Relaxed structures from a DFT study of SiH3SiHSiH3 adsorbed on Si-terminated C54-TiSi2(111) precovered with 8.8 Br per nm²

They can include metastable forms and reference structures, such as a clean host or a free molecule. Learned potentials proposed many of the starting structures, and made any amorphous part.

A slab (Br12H7Si51Ti24), relaxed in rev-vdW-DF2 with the first 30 atoms held:
94
Lattice="11.8869 0 0 -3.2621 11.4608 0 0 0 25" pbc="T T F"
Si 0.07 2.651 6
Si 6.014 2.651 6
Si 2.945 6.471 6
Si 8.889 6.471 6
Si -0.123 10.292 6
Si 5.82 10.292 6
Si 3.042 1.896 6.934
Si 8.986 1.896 6.934
Si -0.026 5.716 6.934
Si 5.917 5.716 6.934
Si 2.849 9.536 6.934
Si 8.792 9.536 6.934
Ti 5.072 0.384 7.256
Ti 11.016 0.384 7.256
Ti 2.004 4.204 7.256
Ti 7.947 4.204 7.256
Ti -1.065 8.024 7.256
Ti 4.879 8.024 7.256
Ti -0.968 3.448 8.19
Ti 4.975 3.448 8.19
Ti 1.907 7.269 8.19
Ti 7.85 7.269 8.19
Ti -1.162 11.089 8.19
Ti 4.782 11.089 8.19
Si 1.062 1.936 8.512
Si 7.005 1.936 8.512
Si 3.937 5.757 8.512
Si 9.88 5.757 8.512
Si 0.868 9.577 8.512
Si 6.812 9.577 8.512
Si 9.916 1.234 9.42
Si 0.889 5.035 9.419
Si 6.882 5.017 9.413
Si -2.14 8.838 9.442
Si 3.817 8.875 9.399
Si 3.972 1.203 9.451
Si 5.731 7.275 9.63
Si 2.882 3.466 9.733
Si 8.867 3.483 9.682
Si 2.734 11.089 9.694
Si 8.64 11.155 9.684
Si -0.163 7.298 9.759
Si 5.915 2.69 10.524
Si -0.02 2.686 10.577
Si 2.828 6.469 10.568
Si 8.836 6.484 10.689
Si 5.797 10.412 10.671
Si -0.075 10.362 10.787
Ti 7.904 1.202 11.049
Ti 1.89 8.811 11.034
Ti 7.73 8.806 11.029
Ti 1.982 1.171 11.121
Ti -1.046 4.981 11.116
Ti 4.886 4.952 11.055
Ti 4.648 7.964 11.842
Si -2.176 10.232 11.846
Ti 5.075 0.38 11.95
Ti 7.768 4.226 11.86
Si 6.763 6.56 11.926
Ti 10.932 0.405 11.964
Si 9.792 2.717 12.07
Ti 1.975 4.187 12.062
Ti -1.174 7.904 12.086
Si 3.827 10.354 12.052
Si 4.021 2.637 12.192
Si 1.084 6.635 12.159
Si 6.407 2.432 13.027
Si 0.021 2.899 13.076
Si 6.276 9.346 13.068
Br 4.103 5.974 13.38
Si 8.594 8.424 13.425
Si 1.794 9.249 13.507
Br -1.444 5.736 13.747
Br 1.19 0.231 13.775
Si 0.862 5.233 14.12
Br 7.366 5.653 14.122
Br 6.318 11.386 14.262
Br 4.571 0.016 14.429
Br 3.099 3.136 14.448
Br -0.265 8.642 14.577
Br 3.259 8.84 15.248
Br 6.887 2.38 15.303
Br -0.668 2.805 15.424
Br 8.361 8.78 15.667
Si 1.4 5.471 16.446
H 2.674 6.257 16.448
H -1.623 6.386 16.961
H 2.3 2.376 17.177
Si -0.292 6.659 17.582
H -0.05 8.13 17.631
Si 1.702 3.578 17.821
H 0.398 3.218 18.449
H 2.623 4.057 18.902
H -0.31 6.128 18.981

A slab (Br12H7Si51Ti24), relaxed in rev-vdW-DF2 with the first 30 atoms held:
94
Lattice="11.8869 0 0 -3.2621 11.4608 0 0 0 25" pbc="T T F"
Si 0.07 2.651 6
Si 6.014 2.651 6
Si 2.945 6.471 6
Si 8.889 6.471 6
Si -0.123 10.292 6
Si 5.82 10.292 6
Si 3.042 1.896 6.934
Si 8.986 1.896 6.934
Si -0.026 5.716 6.934
Si 5.917 5.716 6.934
Si 2.849 9.536 6.934
Si 8.792 9.536 6.934
Ti 5.072 0.384 7.256
Ti 11.016 0.384 7.256
Ti 2.004 4.204 7.256
Ti 7.947 4.204 7.256
Ti -1.065 8.024 7.256
Ti 4.879 8.024 7.256
Ti -0.968 3.448 8.19
Ti 4.975 3.448 8.19
Ti 1.907 7.269 8.19
Ti 7.85 7.269 8.19
Ti -1.162 11.089 8.19
Ti 4.782 11.089 8.19
Si 1.062 1.936 8.512
Si 7.005 1.936 8.512
Si 3.937 5.757 8.512
Si 9.88 5.757 8.512
Si 0.868 9.577 8.512
Si 6.812 9.577 8.512
Si 9.916 1.234 9.42
Si 0.889 5.035 9.42
Si 6.882 5.017 9.412
Si -2.14 8.837 9.441
Si 3.818 8.875 9.399
Si 3.973 1.203 9.451
Si 5.73 7.275 9.629
Si 2.882 3.466 9.733
Si 8.867 3.483 9.683
Si 2.734 11.089 9.694
Si 8.64 11.155 9.684
Si -0.163 7.298 9.759
Si 5.915 2.689 10.524
Si -0.019 2.686 10.578
Si 2.826 6.468 10.568
Si 8.836 6.484 10.69
Si 5.798 10.411 10.671
Si -0.076 10.362 10.787
Ti 7.905 1.202 11.049
Ti 1.889 8.812 11.033
Ti 7.73 8.806 11.028
Ti 1.982 1.171 11.12
Ti -1.046 4.982 11.118
Ti 4.886 4.951 11.054
Ti 4.648 7.963 11.841
Si -2.177 10.232 11.846
Ti 5.076 0.379 11.95
Ti 7.768 4.226 11.86
Si 6.762 6.561 11.925
Ti 10.932 0.404 11.964
Si 9.792 2.718 12.071
Ti 1.976 4.188 12.062
Ti -1.176 7.904 12.085
Si 3.828 10.354 12.052
Si 4.021 2.635 12.192
Si 1.086 6.638 12.161
Si 6.408 2.431 13.027
Si 0.021 2.903 13.078
Si 6.276 9.341 13.07
Br 4.102 5.969 13.378
Si 8.591 8.421 13.427
Si 1.792 9.249 13.505
Br 1.189 0.233 13.773
Br -1.44 5.739 13.755
Si 0.868 5.241 14.12
Br 7.367 5.654 14.122
Br 6.317 11.383 14.261
Br 4.575 0.017 14.43
Br 3.1 3.132 14.449
Br -0.27 8.65 14.571
Br 3.253 8.831 15.247
Br 6.889 2.381 15.303
Br -0.672 2.808 15.421
Br 8.364 8.779 15.669
Si 1.433 5.473 16.44
H 2.737 6.207 16.425
H -1.548 6.478 17.014
H 2.253 2.358 17.177
Si -0.196 6.729 17.596
H 0.087 8.193 17.611
Si 1.682 3.574 17.819
H 0.369 3.246 18.446
H 2.612 4.032 18.901
H -0.191 6.224 19.004

A slab (Br12H7Si51Ti24), relaxed in rev-vdW-DF2 with the first 30 atoms held:
94
Lattice="11.8869 0 0 -3.2621 11.4608 0 0 0 25" pbc="T T F"
Si 0.07 2.651 6
Si 6.014 2.651 6
Si 2.945 6.471 6
Si 8.889 6.471 6
Si -0.123 10.292 6
Si 5.82 10.292 6
Si 3.042 1.896 6.934
Si 8.986 1.896 6.934
Si -0.026 5.716 6.934
Si 5.917 5.716 6.934
Si 2.849 9.536 6.934
Si 8.792 9.536 6.934
Ti 5.072 0.384 7.256
Ti 11.016 0.384 7.256
Ti 2.004 4.204 7.256
Ti 7.947 4.204 7.256
Ti -1.065 8.024 7.256
Ti 4.879 8.024 7.256
Ti -0.968 3.448 8.19
Ti 4.975 3.448 8.19
Ti 1.907 7.269 8.19
Ti 7.85 7.269 8.19
Ti -1.162 11.089 8.19
Ti 4.782 11.089 8.19
Si 1.062 1.936 8.512
Si 7.005 1.936 8.512
Si 3.937 5.757 8.512
Si 9.88 5.757 8.512
Si 0.868 9.577 8.512
Si 6.812 9.577 8.512
Si 3.975 1.231 9.431
Si 0.936 5.035 9.426
Si 6.844 5.042 9.406
Si -2.154 8.807 9.437
Si 3.818 8.867 9.414
Si 9.88 1.222 9.452
Si 8.828 3.511 9.647
Si -0.133 7.282 9.729
Si 5.769 7.27 9.669
Si 2.708 11.103 9.689
Si 8.632 11.156 9.681
Si 2.904 3.486 9.753
Si 5.92 2.649 10.529
Si 0.094 2.747 10.643
Si 8.829 6.521 10.587
Si 5.735 10.367 10.597
Si 2.909 6.465 10.66
Si -0.095 10.352 10.765
Ti -1.043 5.045 11.013
Ti 1.847 8.785 11.039
Ti 2.006 1.131 11.061
Ti 7.686 8.791 11.138
Ti 7.93 1.175 11.217
Ti 4.964 4.926 11.189
Ti 4.763 8.002 11.847
Si -2.233 10.205 11.792
Ti 5.031 0.426 11.932
Ti 10.873 0.393 11.916
Si 9.932 2.812 11.948
Ti 7.853 4.226 11.88
Si 6.861 6.494 12.028
Ti -1.183 7.86 11.984
Si 3.75 10.256 12.027
Ti 1.834 4.213 12.056
Si 3.862 2.664 12.227
Si 1.083 6.645 12.201
Si 6.115 2.728 13.05
Si 8.879 6.609 13.231
Si 6.234 9.573 13.257
Si -0.087 3.16 13.363
Si 1.515 9.143 13.503
Br 1.094 0.316 13.606
Br 4.669 6.188 13.619
Br 8.929 0.523 13.698
Si -0.288 5.633 13.73
Br 8.831 3.743 14.193
Br 2.836 3.479 14.353
Br -0.742 8.865 14.39
Br 1.472 11.391 14.434
Br 2.701 8.322 15.27
Br 5.987 2.839 15.411
Br 8.515 6.736 15.508
Br 6.496 9.402 15.513
Br -0.22 2.426 15.607
Si -0.1 5.847 16.183
H 1.287 5.288 16.337
H 9.247 3.813 16.983
H 0.604 9.01 17.163
Si -0.224 7.818 17.491
Si 10.331 4.622 17.599
H -1.649 8.241 17.609
H -0.702 3.752 18.465
H 9.685 5.651 18.476
H 0.222 7.291 18.824

A slab (Br12H7Si51Ti24), relaxed in rev-vdW-DF2 with the first 30 atoms held:
94
Lattice="11.8869 0 0 -3.2621 11.4608 0 0 0 25" pbc="T T F"
Si 0.07 2.651 6
Si 6.014 2.651 6
Si 2.945 6.471 6
Si 8.889 6.471 6
Si -0.123 10.292 6
Si 5.82 10.292 6
Si 3.042 1.896 6.934
Si 8.986 1.896 6.934
Si -0.026 5.716 6.934
Si 5.917 5.716 6.934
Si 2.849 9.536 6.934
Si 8.792 9.536 6.934
Ti 5.072 0.384 7.256
Ti 11.016 0.384 7.256
Ti 2.004 4.204 7.256
Ti 7.947 4.204 7.256
Ti -1.065 8.024 7.256
Ti 4.879 8.024 7.256
Ti -0.968 3.448 8.19
Ti 4.975 3.448 8.19
Ti 1.907 7.269 8.19
Ti 7.85 7.269 8.19
Ti -1.162 11.089 8.19
Ti 4.782 11.089 8.19
Si 1.062 1.936 8.512
Si 7.005 1.936 8.512
Si 3.937 5.757 8.512
Si 9.88 5.757 8.512
Si 0.868 9.577 8.512
Si 6.812 9.577 8.512
Si 3.975 1.23 9.431
Si 0.936 5.035 9.427
Si 6.844 5.042 9.406
Si -2.153 8.806 9.437
Si 3.818 8.867 9.414
Si 9.88 1.222 9.452
Si 8.828 3.511 9.647
Si -0.133 7.282 9.729
Si 5.77 7.27 9.669
Si 2.708 11.103 9.69
Si 8.633 11.155 9.681
Si 2.904 3.486 9.753
Si 5.92 2.649 10.529
Si 0.094 2.747 10.643
Si 8.829 6.521 10.588
Si 5.735 10.367 10.597
Si 2.909 6.464 10.659
Si -0.095 10.352 10.765
Ti -1.043 5.044 11.014
Ti 1.847 8.785 11.039
Ti 2.006 1.131 11.061
Ti 7.687 8.791 11.137
Ti 7.929 1.174 11.216
Ti 4.965 4.926 11.19
Ti 4.764 8.001 11.847
Si -2.233 10.204 11.792
Ti 5.031 0.425 11.932
Ti 10.873 0.392 11.916
Si 9.931 2.81 11.947
Ti 7.853 4.226 11.88
Si 6.862 6.495 12.029
Ti -1.183 7.859 11.984
Si 3.75 10.256 12.027
Ti 1.835 4.213 12.056
Si 3.862 2.663 12.226
Si 1.085 6.645 12.201
Si 6.115 2.728 13.05
Si 8.88 6.61 13.233
Si 6.235 9.573 13.256
Si -0.087 3.16 13.36
Si 1.515 9.143 13.503
Br 1.093 0.312 13.607
Br 4.666 6.187 13.618
Br 8.93 0.523 13.698
Si -0.284 5.632 13.731
Br 8.831 3.743 14.192
Br 2.837 3.476 14.353
Br -0.74 8.864 14.39
Br 1.47 11.392 14.434
Br 2.704 8.324 15.271
Br 5.988 2.839 15.41
Br 8.523 6.736 15.511
Br 6.497 9.4 15.511
Br -0.22 2.424 15.604
Si -0.088 5.846 16.183
H 1.299 5.289 16.337
H 9.256 3.819 16.983
H 0.599 9.018 17.155
Si -0.211 7.817 17.493
Si 10.347 4.618 17.601
H -1.639 8.228 17.63
H -0.685 3.737 18.456
H 9.71 5.642 18.491
H 0.258 7.294 18.819

A slab (Br12Si48Ti24), relaxed in rev-vdW-DF2 with the first 30 atoms held:
84
Lattice="11.8869 0 0 -3.2621 11.4608 0 0 0 25" pbc="T T F"
Si 0.07 2.651 6
Si 6.014 2.651 6
Si 2.945 6.471 6
Si 8.889 6.471 6
Si -0.123 10.292 6
Si 5.82 10.292 6
Si 3.042 1.896 6.934
Si 8.986 1.896 6.934
Si -0.026 5.716 6.934
Si 5.917 5.716 6.934
Si 2.849 9.536 6.934
Si 8.792 9.536 6.934
Ti 5.072 0.384 7.256
Ti 11.016 0.384 7.256
Ti 2.004 4.204 7.256
Ti 7.947 4.204 7.256
Ti -1.065 8.024 7.256
Ti 4.879 8.024 7.256
Ti -0.968 3.448 8.19
Ti 4.975 3.448 8.19
Ti 1.907 7.269 8.19
Ti 7.85 7.269 8.19
Ti -1.162 11.089 8.19
Ti 4.782 11.089 8.19
Si 1.062 1.936 8.512
Si 7.005 1.936 8.512
Si 3.937 5.757 8.512
Si 9.88 5.757 8.512
Si 0.868 9.577 8.512
Si 6.812 9.577 8.512
Si 9.912 1.232 9.414
Si 0.892 5.034 9.421
Si 6.883 5.014 9.422
Si -2.137 8.844 9.446
Si 3.817 8.875 9.401
Si 3.974 1.202 9.452
Si 5.737 7.274 9.64
Si 2.892 3.461 9.735
Si 8.864 3.477 9.69
Si 2.732 11.089 9.694
Si 8.642 11.166 9.688
Si -0.157 7.29 9.761
Si 5.902 2.681 10.537
Si -0.009 2.685 10.59
Si 2.841 6.479 10.551
Si 8.821 6.489 10.663
Si 5.804 10.412 10.679
Si -0.067 10.36 10.787
Ti 1.885 8.8 11.039
Ti 7.731 8.803 11.045
Ti 1.992 1.174 11.129
Ti 7.904 1.197 11.051
Ti 4.884 4.949 11.058
Ti -1.053 4.977 11.116
Ti 4.651 7.955 11.846
Si -2.164 10.237 11.846
Ti 5.074 0.381 11.949
Ti 7.778 4.219 11.886
Ti 10.947 0.402 11.98
Ti 1.984 4.183 12.014
Si 6.77 6.56 11.967
Si 3.82 10.341 12.046
Si 9.81 2.695 12.071
Si 1.061 6.589 12.094
Ti -1.165 7.909 12.079
Si 4.03 2.642 12.251
Si 6.42 2.4 13.037
Si 0.033 2.917 13.11
Si 6.264 9.359 13.076
Br 4.04 5.949 13.348
Si 8.608 8.462 13.42
Si 1.765 9.163 13.537
Br -1.55 5.727 13.619
Br 1.205 0.226 13.783
Si 0.855 5.252 14.187
Br 7.258 5.614 14.159
Br 6.332 11.388 14.285
Br 1.343 11.402 14.431
Br 3.049 3.164 14.52
Br -0.266 8.557 14.629
Br 6.905 2.332 15.305
Br 3.202 8.668 15.281
Br -0.538 2.865 15.464
Br 8.356 8.737 15.661
